Relaxed point defects in Hf2Nb3Ge4 (Pnma)

Each is one defect in a periodic cell, named by the atoms that it adds and removes. Nearby atoms may have rearranged, and its site needn't be the most stable one. Unless it was free, the lattice is the bulk crystal's, which may come from another functional.

One interstitial H atom (Ge16HHf8Nb12), relaxed in r2SCAN with the lattice free:
37
Lattice="-6.8059 0.0083 0.0076 0.0078 -0.0039 -6.9417 0.0161 -13.2173 -0.0075" pbc="T T T"
Nb -4.487 -3.279 -6.866
Ge -4.62 -6.064 -6.642
Ge -4.534 -0.526 -6.631
Ge -0.225 -3.37 -6.144
H -0.262 -0.791 -6.043
Ge -4.675 -9.901 -5.861
Nb -2.305 -4.951 -5.757
Nb -2.224 -1.617 -5.766
Hf -6.705 -12.001 -5.713
Hf -6.687 -7.796 -5.684
Hf -3.274 -11.996 -4.654
Hf -3.288 -7.794 -4.653
Nb -5.681 -4.951 -4.579
Nb -5.724 -1.628 -4.612
Ge -1.274 -9.896 -4.483
Ge -3.637 -3.27 -4.226
Ge -1.213 -6.061 -3.711
Ge -1.245 -0.511 -3.644
Nb -1.095 -3.284 -3.491
Nb -5.64 -9.89 -3.385
Ge -5.517 -12.678 -3.187
Ge -5.518 -7.125 -3.168
Ge -3.093 -9.901 -2.659
Ge -5.468 -3.277 -2.396
Nb -1.019 -11.548 -2.273
Nb -1.041 -8.234 -2.289
Hf -3.448 -5.388 -2.228
Hf -3.468 -1.19 -2.223
Hf -0.045 -5.4 -1.201
Nb -4.477 -11.556 -1.123
Nb -4.435 -8.235 -1.121
Hf -0.028 -1.171 -1.142
Ge -2.054 -3.283 -1.018
Ge -6.5 -9.871 -0.734
Ge -2.169 -12.624 -0.257
Ge -2.115 -7.112 -0.239
Nb -2.245 -9.878 -0.016
